Relaxed structures: Pt(111) on SnO2(101) (rutile structure)

The metal film is strained to fit the substrate, and the learned potential PET-MAD placed it. DFT then relaxed the substrate's upper half and the film's two nearest planes, with the rest of the film rigid.

The strained film alone (68 Pt atoms), relaxed in r2SCAN+rVV10:
68
Lattice="0 -9.4919 0 11.4451 -4.746 0 0 0 29.5837" pbc="T T F"
Pt 9.971 -13.506 17.001
Pt 9.299 -10.995 17.007
Pt 6.612 -10.432 17.002
Pt 3.921 -9.866 17.003
Pt 1.221 -9.311 17.003
Pt 11.322 -9.031 17.006
Pt 8.625 -8.483 17.003
Pt 5.931 -7.924 17.003
Pt 3.234 -7.357 17.004
Pt 0.536 -6.799 17.004
Pt 10.646 -6.523 17.004
Pt 7.952 -5.969 17.003
Pt 5.263 -5.409 17.002
Pt 2.568 -4.844 17.003
Pt 7.282 -3.455 17
Pt 4.59 -2.892 17
Pt 1.898 -2.328 17.002
Pt 9.408 -12.308 19.394
Pt 6.715 -11.748 19.393
Pt 11.428 -10.352 19.396
Pt 8.735 -9.795 19.399
Pt 6.043 -9.234 19.398
Pt 3.349 -8.675 19.396
Pt 0.657 -8.118 19.395
Pt 10.755 -7.84 19.397
Pt 8.062 -7.282 19.395
Pt 5.37 -6.722 19.393
Pt 2.676 -6.163 19.396
Pt 10.082 -5.328 19.396
Pt 7.389 -4.769 19.397
Pt 4.696 -4.209 19.397
Pt 2.003 -3.651 19.395
Pt 4.022 -1.697 19.394
Pt 1.33 -1.139 19.396
Pt 8.845 -11.12 21.749
Pt 6.152 -10.561 21.749
Pt 3.459 -10.003 21.749
Pt 0.766 -9.445 21.749
Pt 10.865 -9.166 21.749
Pt 8.172 -8.607 21.749
Pt 5.479 -8.049 21.749
Pt 2.786 -7.491 21.749
Pt 0.093 -6.932 21.749
Pt 10.191 -6.653 21.749
Pt 7.498 -6.095 21.749
Pt 4.805 -5.536 21.749
Pt 2.112 -4.978 21.749
Pt 9.518 -4.14 21.749
Pt 6.825 -3.582 21.749
Pt 4.132 -3.024 21.749
Pt 1.439 -2.465 21.749
Pt 11.089 -13.167 24.016
Pt 8.396 -12.609 24.016
Pt 10.416 -10.655 24.016
Pt 7.723 -10.096 24.016
Pt 5.03 -9.538 24.016
Pt 2.337 -8.979 24.016
Pt 9.742 -8.142 24.016
Pt 7.049 -7.584 24.016
Pt 4.357 -7.025 24.016
Pt 1.664 -6.467 24.016
Pt 9.069 -5.629 24.016
Pt 6.376 -5.071 24.016
Pt 3.683 -4.513 24.016
Pt 0.99 -3.954 24.016
Pt 5.703 -2.558 24.016
Pt 3.01 -2 24.016
Pt 0.317 -1.442 24.016

The substrate's slab alone (64 O and 32 Sn atoms), relaxed in r2SCAN+rVV10:
96
Lattice="0 -9.4919 0 11.4451 -4.746 0 0 0 29.5837" pbc="T T F"
O 6.706 -10.986 5.5
O 3.845 -10.373 5.5
O 9.567 -10.373 5.5
O 0.983 -6.239 5.5
O 6.706 -6.239 5.5
O 3.845 -5.627 5.5
O 9.567 -5.627 5.5
O 0.983 -1.494 5.5
Sn 10.806 -11.682 6.372
Sn 2.222 -9.676 6.372
Sn 7.945 -9.676 6.372
Sn 5.083 -6.936 6.372
Sn 10.806 -6.936 6.372
Sn 2.222 -4.93 6.372
Sn 7.945 -4.93 6.372
Sn 5.083 -2.191 6.372
O 9.096 -12.774 7.063
O 0.512 -8.584 7.063
O 6.234 -8.584 7.063
O 3.373 -8.028 7.063
O 9.096 -8.028 7.063
O 0.512 -3.838 7.063
O 6.234 -3.838 7.063
O 3.373 -3.282 7.063
O 4.89 -10.946 8.25
O 10.613 -10.946 8.25
O 7.751 -10.412 8.251
O 4.89 -6.2 8.25
O 10.613 -6.2 8.25
O 2.029 -5.666 8.251
O 7.751 -5.666 8.251
O 2.029 -0.92 8.251
Sn 8.941 -11.911 8.975
Sn 0.357 -9.447 8.975
Sn 6.079 -9.447 8.975
Sn 3.218 -7.165 8.975
Sn 8.941 -7.165 8.975
Sn 0.357 -4.701 8.975
Sn 6.079 -4.701 8.975
Sn 3.218 -2.419 8.975
O 10.15 -13.316 9.797
O 4.428 -8.57 9.797
O 10.15 -8.57 9.797
O 1.567 -8.041 9.797
O 7.289 -8.041 9.797
O 4.428 -3.824 9.797
O 1.567 -3.295 9.797
O 7.289 -3.295 9.797
O 8.846 -10.969 10.83
O 5.985 -10.388 10.83
O 3.124 -6.223 10.83
O 8.846 -6.223 10.83
O 0.262 -5.642 10.83
O 5.985 -5.642 10.83
O 3.124 -1.477 10.83
O 0.262 -0.896 10.83
Sn 7.174 -11.819 11.648
Sn 4.313 -9.537 11.648
Sn 10.035 -9.537 11.648
Sn 1.452 -7.073 11.648
Sn 7.174 -7.073 11.648
Sn 4.313 -4.792 11.648
Sn 10.035 -4.792 11.648
Sn 1.452 -2.327 11.648
O 11.218 -12.775 12.368
O 2.634 -8.581 12.368
O 8.356 -8.581 12.368
O 5.495 -8.029 12.368
O 11.218 -8.029 12.368
O 2.634 -3.836 12.368
O 8.356 -3.836 12.368
O 5.495 -3.283 12.368
O 7.021 -10.96 13.56
O 4.16 -10.397 13.56
O 9.882 -10.397 13.56
O 1.299 -6.214 13.56
O 7.021 -6.214 13.56
O 4.16 -5.651 13.56
O 9.882 -5.651 13.56
O 1.299 -1.468 13.56
Sn 11.029 -12.047 14.249
Sn 2.445 -9.309 14.249
Sn 8.168 -9.309 14.249
Sn 5.307 -7.301 14.249
Sn 11.029 -7.301 14.249
Sn 2.445 -4.563 14.249
Sn 8.168 -4.563 14.249
Sn 5.307 -2.556 14.249
O 9.404 -12.743 15.12
O 0.82 -8.614 15.12
O 6.543 -8.614 15.12
O 3.682 -7.997 15.12
O 9.404 -7.997 15.12
O 0.82 -3.868 15.12
O 6.543 -3.868 15.12
O 3.682 -3.251 15.12

The strained film alone (68 Pt atoms), relaxed in r2SCAN+rVV10:
68
Lattice="0 -9.4919 0 11.4451 -4.746 0 0 0 29.5837" pbc="T T F"
Pt 11.392 -12.341 17.229
Pt 8.698 -11.783 17.229
Pt 6.006 -11.224 17.229
Pt 3.313 -10.666 17.229
Pt 10.718 -9.828 17.229
Pt 8.025 -9.27 17.229
Pt 5.332 -8.712 17.229
Pt 2.639 -8.153 17.229
Pt 10.045 -7.316 17.229
Pt 7.352 -6.758 17.229
Pt 4.659 -6.199 17.229
Pt 1.966 -5.641 17.229
Pt 9.372 -4.803 17.229
Pt 6.679 -4.245 17.229
Pt 3.986 -3.687 17.229
Pt 1.293 -3.128 17.229
Pt 0.62 -0.616 17.229
Pt 11.415 -13.677 19.602
Pt 10.742 -11.164 19.602
Pt 8.049 -10.606 19.602
Pt 5.356 -10.047 19.602
Pt 2.663 -9.489 19.602
Pt 10.069 -8.651 19.602
Pt 7.375 -8.093 19.602
Pt 4.683 -7.535 19.602
Pt 1.99 -6.976 19.602
Pt 9.395 -6.139 19.602
Pt 6.702 -5.581 19.602
Pt 4.009 -5.022 19.602
Pt 1.316 -4.464 19.602
Pt 8.722 -3.626 19.602
Pt 6.029 -3.068 19.602
Pt 3.336 -2.51 19.602
Pt 0.643 -1.951 19.602
Pt 10.773 -12.508 21.949
Pt 8.08 -11.95 21.949
Pt 5.387 -11.391 21.949
Pt 10.1 -9.995 21.949
Pt 7.407 -9.437 21.949
Pt 4.714 -8.879 21.949
Pt 2.021 -8.32 21.949
Pt 9.427 -7.483 21.949
Pt 6.734 -6.925 21.949
Pt 4.041 -6.366 21.949
Pt 1.348 -5.808 21.949
Pt 8.754 -4.97 21.949
Pt 6.061 -4.412 21.949
Pt 3.368 -3.854 21.949
Pt 0.675 -3.295 21.949
Pt 2.694 -1.341 21.949
Pt 0.001 -0.783 21.949
Pt 9.651 -11.484 24.216
Pt 6.958 -10.926 24.216
Pt 4.265 -10.368 24.216
Pt 1.572 -9.809 24.216
Pt 8.978 -8.972 24.216
Pt 6.285 -8.413 24.216
Pt 3.592 -7.855 24.216
Pt 0.899 -7.297 24.216
Pt 10.998 -7.017 24.216
Pt 8.305 -6.459 24.216
Pt 5.612 -5.901 24.216
Pt 2.919 -5.343 24.216
Pt 0.226 -4.784 24.216
Pt 10.325 -4.505 24.216
Pt 7.632 -3.947 24.216
Pt 4.939 -3.388 24.216
Pt 2.246 -2.83 24.216
